Relaxed surfaces of VZn2CuNi12 (P4/mmm)

Miller indices refer to the conventional cell with roughly a = 5.0 Å, c = 7.0 Å. A slab's termination, or an adsorbate's site, needn't be the most stable one. Unless it was free, the lattice is the bulk crystal's, which may come from another functional.

A (101) slab (3 Cu, 36 Ni, 3 V and 6 Zn atoms, net moment 13.1 μB), relaxed in r2SCAN with the first 16 atoms held:
48
Lattice="4.9827 0 0 0 8.6 0 0 0 24.7217" pbc="T T F"
Ni 1.241 0.685 11.342
Ni 3.742 0.685 11.342
V 0 2.826 11.342
Ni 2.491 2.826 11.342
Ni 1.241 4.967 11.341
Ni 3.742 4.967 11.341
Ni 0 7.126 11.342
Cu 2.491 7.126 11.342
Ni 0 1.383 13.372
Zn 2.491 1.383 13.372
Ni 1.241 3.529 13.364
Ni 3.742 3.529 13.364
Zn 0 5.683 13.372
Ni 2.491 5.683 13.372
Ni 1.241 7.836 13.381
Ni 3.742 7.836 13.381
Cu 2.491 1.408 7.241
Ni 0 1.422 7.323
Ni 1.253 3.56 7.311
Ni 3.73 3.56 7.311
V 0 5.722 7.337
Ni 2.491 5.703 7.307
Ni 1.262 7.852 7.319
Ni 3.721 7.852 7.319
Ni 1.251 2.111 9.313
Ni 3.732 2.111 9.313
Ni 0 4.257 9.292
Zn 2.491 4.272 9.329
Ni 1.238 6.422 9.302
Ni 3.744 6.422 9.302
Zn 0 8.568 9.326
Ni 2.491 8.582 9.314
Ni 1.228 2.091 15.403
Ni 3.755 2.091 15.403
Ni 0 4.227 15.408
Cu 2.491 4.248 15.362
Ni 1.258 6.405 15.408
Ni 3.725 6.405 15.408
V 0 8.529 15.413
Ni 2.491 8.532 15.409
Ni 2.491 2.812 17.333
Ni 1.24 0.65 17.375
Ni 3.742 0.65 17.375
Ni 1.245 4.949 17.353
Ni 3.738 4.949 17.353
Ni 0 7.108 17.39
Zn 2.491 7.105 17.544
Zn 0 2.798 17.555

A (001) slab (2 Cu, 24 Ni, 2 V and 4 Zn atoms, net moment 8.3 μB), relaxed in r2SCAN with the first 16 atoms held:
32
Lattice="4.9827 0 0 0 4.9827 0 0 0 26.8191" pbc="T T F"
V 0 0 10.785
Ni 2.491 0 10.785
Ni 0 2.491 10.785
Zn 2.491 2.491 10.785
Ni 1.241 1.241 12.53
Ni 3.742 1.241 12.53
Ni 1.241 3.742 12.53
Ni 3.742 3.742 12.53
Zn 0 0 14.289
Ni 2.491 0 14.289
Ni 0 2.491 14.289
Cu 2.491 2.491 14.289
Ni 1.241 1.241 16.049
Ni 3.742 1.241 16.049
Ni 1.241 3.742 16.049
Ni 3.742 3.742 16.049
Zn 0 0 7.21
Cu 2.491 2.491 7.258
Ni 2.491 0 7.39
Ni 0 2.491 7.39
Ni 1.24 1.24 9.03
Ni 3.743 1.24 9.03
Ni 1.24 3.743 9.03
Ni 3.743 3.743 9.03
V 0 0 17.803
Ni 2.491 0 17.811
Ni 0 2.491 17.811
Zn 2.491 2.491 17.793
Ni 1.227 1.227 19.473
Ni 3.756 1.227 19.473
Ni 1.227 3.756 19.473
Ni 3.756 3.756 19.473

A (100) slab (3 Cu, 36 Ni, 3 V and 6 Zn atoms, net moment 13.2 μB), relaxed in r2SCAN with the first 16 atoms held:
48
Lattice="4.9827 0 0 0 7.0095 0 0 0 28.2578" pbc="T T F"
Ni 1.241 1.745 12.263
Ni 3.742 1.745 12.263
Ni 1.241 5.265 12.263
Ni 3.742 5.265 12.263
V 0 0 13.504
Ni 2.491 0 13.504
Zn 0 3.505 13.504
Ni 2.491 3.505 13.504
Ni 1.241 1.745 14.745
Ni 3.742 1.745 14.745
Ni 1.241 5.265 14.745
Ni 3.742 5.265 14.745
Ni 0 0 15.995
Zn 2.491 0 15.995
Ni 0 3.505 15.995
Cu 2.491 3.505 15.995
Ni 1.24 1.642 7.372
Ni 3.742 1.642 7.372
Ni 1.24 5.368 7.372
Ni 3.742 5.368 7.372
Zn 0 3.505 8.385
Ni 2.491 0 8.521
Ni 2.491 3.505 8.504
V 0 0 8.607
Ni 1.237 1.776 9.769
Ni 3.746 1.776 9.769
Ni 1.237 5.234 9.769
Ni 3.746 5.234 9.769
Ni 0 0 11.023
Zn 2.491 0 11.007
Ni 0 3.505 11.005
Cu 2.491 3.505 11.03
Ni 1.24 1.736 17.241
Ni 3.743 1.736 17.241
Ni 1.24 5.274 17.241
Ni 3.743 5.274 17.241
V 0 0 18.545
Ni 2.491 0 18.484
Zn 0 3.505 18.452
Ni 2.491 3.505 18.473
Ni 1.266 1.766 19.741
Ni 3.717 1.766 19.741
Ni 1.266 5.244 19.741
Ni 3.717 5.244 19.741
Ni 0 0 20.846
Ni 0 3.505 20.871
Zn 2.491 0 20.977
Cu 2.491 3.505 20.977

A (201) slab (5 Cu, 60 Ni, 5 V and 10 Zn atoms, net moment 22.3 μB), relaxed in r2SCAN with the first 28 atoms held:
80
Lattice="4.9827 0 0 0 14.8781 0 0 0 26.2885" pbc="T T F"
Ni 0 4.102 11.381
Zn 2.491 4.102 11.381
V 0 11.541 11.381
Ni 2.491 11.541 11.381
Ni 1.241 2.039 11.975
Ni 3.742 2.039 11.975
Ni 1.241 9.481 11.966
Ni 3.742 9.481 11.966
Ni 0 7.404 12.555
Cu 2.491 7.404 12.555
Zn 0 14.843 12.555
Ni 2.491 14.843 12.555
Ni 1.241 5.327 13.144
Ni 3.742 5.327 13.144
Ni 1.241 12.769 13.135
Ni 3.742 12.769 13.135
V 0 3.267 13.729
Ni 2.491 3.267 13.729
Ni 0 10.706 13.729
Zn 2.491 10.706 13.729
Ni 1.241 1.208 14.313
Ni 3.742 1.208 14.313
Ni 1.241 8.643 14.323
Ni 3.742 8.643 14.323
Zn 0 6.57 14.902
Ni 2.491 6.57 14.902
Ni 0 14.009 14.902
Cu 2.491 14.009 14.902
Ni 1.23 3.701 7.431
Ni 3.752 3.701 7.431
Zn 0 1.566 7.744
Cu 2.491 9.079 7.895
Ni 2.491 1.64 7.966
Ni 0 9.038 7.988
Ni 1.26 6.998 8.467
Ni 3.723 6.998 8.467
Ni 1.252 14.457 8.526
Ni 3.731 14.457 8.526
Zn 2.491 12.321 8.887
Ni 2.491 4.983 8.993
V 0 4.98 9.086
Ni 0 12.383 9.068
Ni 1.23 2.861 9.631
Ni 3.753 2.861 9.631
Ni 1.252 10.326 9.618
Ni 3.731 10.326 9.618
Ni 0 0.8 10.204
Zn 0 8.231 10.244
Ni 2.491 8.241 10.211
Cu 2.491 0.792 10.254
Ni 1.243 6.16 10.798
Ni 3.739 6.16 10.798
Ni 1.259 13.579 10.788
Ni 3.723 13.579 10.788
Ni 1.255 4.523 15.491
Ni 3.728 4.523 15.491
Ni 1.237 11.936 15.49
Ni 3.746 11.936 15.49
Zn 2.491 2.426 16.056
Ni 0 2.464 16.072
V 0 9.852 16.101
Ni 2.491 9.858 16.063
Ni 1.23 0.351 16.654
Ni 3.753 0.351 16.654
Ni 1.253 7.773 16.663
Ni 3.73 7.773 16.663
Ni 0 5.708 17.235
Ni 2.491 13.148 17.236
Cu 2.491 5.758 17.323
Zn 0 13.099 17.331
Ni 1.253 3.667 17.804
Ni 3.729 3.667 17.804
Ni 1.265 11.056 17.794
Ni 3.718 11.056 17.794
V 0 1.619 18.327
Ni 0 9.049 18.293
Ni 2.491 1.625 18.395
Zn 2.491 8.986 18.407
Ni 1.26 14.5 18.895
Ni 3.722 14.5 18.895

A (101) slab (2 Cu, 24 Ni, 2 V and 4 Zn atoms, net moment 7.6 μB), relaxed in RPBE with the first 16 atoms held:
32
Lattice="5.0958 0 0 0 8.7912 0 0 0 20.8057" pbc="T T F"
Zn 0 2.917 5.908
Zn 2.548 7.31 5.912
Ni 1.268 0.714 6.116
Ni 3.828 0.714 6.116
Ni 2.548 2.911 6.131
Ni 1.266 5.119 6.115
Ni 3.83 5.119 6.115
Ni 0 7.295 6.101
Ni 0 1.442 8.12
Cu 2.548 1.442 8.12
Ni 1.267 3.656 8.123
Ni 3.829 3.656 8.123
V 0 5.837 8.12
Ni 2.548 5.837 8.12
Ni 1.267 8.019 8.117
Ni 3.829 8.019 8.117
Ni 1.265 2.171 10.198
Ni 3.831 2.171 10.198
Ni 0 4.364 10.202
Zn 2.548 4.361 10.191
Ni 1.276 6.559 10.183
Ni 3.82 6.559 10.183
Ni 2.548 8.738 10.193
Zn 0 8.758 10.189
V 0 2.866 12.138
Ni 1.283 0.719 12.235
Ni 3.813 0.719 12.235
Ni 1.265 5.053 12.247
Ni 3.83 5.053 12.247
Ni 0 7.256 12.222
Ni 2.548 2.885 12.255
Cu 2.548 7.275 12.313

A (101) slab (2 Cu, 24 Ni, 2 V and 4 Zn atoms, net moment 7.6 μB), relaxed in RPBE with the first 16 atoms held:
32
Lattice="5.0958 0 0 0 8.7912 0 0 0 20.8057" pbc="T T F"
Ni 2.548 2.887 6.04
Cu 2.548 7.276 6
Ni 1.282 0.719 6.061
Ni 3.814 0.719 6.061
Ni 1.264 5.053 6.057
Ni 3.831 5.053 6.057
Ni 0 7.256 6.08
V 0 2.869 6.162
Ni 1.267 2.171 8.095
Ni 3.829 2.171 8.095
Ni 0 4.361 8.109
Zn 2.548 4.361 8.109
Ni 1.267 6.55 8.123
Ni 3.829 6.55 8.123
Zn 0 8.756 8.109
Ni 2.548 8.756 8.109
Cu 2.548 1.43 10.145
Ni 0 1.462 10.185
Ni 1.252 3.647 10.178
Ni 3.843 3.647 10.178
Ni 2.548 5.85 10.177
V 0 5.852 10.214
Ni 1.285 8.01 10.183
Ni 3.81 8.01 10.183
Ni 1.271 0.717 12.172
Ni 3.825 0.717 12.172
Ni 2.548 2.904 12.154
Ni 1.269 5.114 12.188
Ni 3.827 5.114 12.188
Ni 0 7.3 12.203
Zn 0 2.917 12.404
Zn 2.548 7.307 12.395

A (101) slab with N added as an adsorbate (2 Cu, 1 N, 24 Ni, 2 V and 4 Zn atoms, net moment 7.5 μB), relaxed in RPBE with the first 16 atoms held:
33
Lattice="5.0958 0 0 0 8.7912 0 0 0 20.8057" pbc="T T F"
Zn 0 2.917 5.908
Zn 2.548 7.31 5.912
Ni 1.268 0.714 6.116
Ni 3.828 0.714 6.116
Ni 2.548 2.911 6.131
Ni 1.266 5.119 6.115
Ni 3.83 5.119 6.115
Ni 0 7.295 6.101
Ni 0 1.442 8.12
Cu 2.548 1.442 8.12
Ni 1.267 3.656 8.123
Ni 3.829 3.656 8.123
V 0 5.837 8.12
Ni 2.548 5.837 8.12
Ni 1.267 8.019 8.117
Ni 3.829 8.019 8.117
Ni 1.279 2.183 10.181
Ni 3.817 2.183 10.181
Ni 0 4.362 10.183
Zn 2.548 4.38 10.219
Ni 1.273 6.555 10.189
Ni 3.822 6.555 10.189
Ni 2.548 8.733 10.176
Zn 0 8.775 10.176
Ni 1.3 0.666 12.229
Ni 3.796 0.666 12.229
V 0 2.731 12.202
Ni 2.548 2.838 12.219
Ni 0 7.322 12.21
Ni 1.287 5.116 12.324
Ni 3.809 5.116 12.324
Cu 2.548 7.269 12.311
N 0 4.194 13.21

A (101) slab with N added as an adsorbate (2 Cu, 1 N, 24 Ni, 2 V and 4 Zn atoms, net moment 8.6 μB), relaxed in RPBE with the first 16 atoms held:
33
Lattice="5.0958 0 0 0 8.7912 0 0 0 20.8057" pbc="T T F"
Zn 0 2.917 5.908
Zn 2.548 7.31 5.912
Ni 1.268 0.714 6.116
Ni 3.828 0.714 6.116
Ni 2.548 2.911 6.131
Ni 1.266 5.119 6.115
Ni 3.83 5.119 6.115
Ni 0 7.295 6.101
Ni 0 1.442 8.12
Cu 2.548 1.442 8.12
Ni 1.267 3.656 8.123
Ni 3.829 3.656 8.123
V 0 5.837 8.12
Ni 2.548 5.837 8.12
Ni 1.267 8.019 8.117
Ni 3.829 8.019 8.117
Ni 1.263 2.17 10.197
Ni 3.832 2.17 10.197
Ni 0 4.39 10.157
Zn 2.548 4.363 10.178
Ni 1.28 6.573 10.171
Ni 3.816 6.573 10.171
Zn 0 8.769 10.221
Ni 2.548 8.761 10.225
Ni 2.548 2.879 12.21
Ni 1.273 5.043 12.226
Ni 3.823 5.043 12.226
Ni 0 7.163 12.211
V 0 2.877 12.252
Cu 2.548 7.233 12.3
Ni 1.31 0.622 12.354
Ni 3.786 0.622 12.354
N 0 1.482 13.319
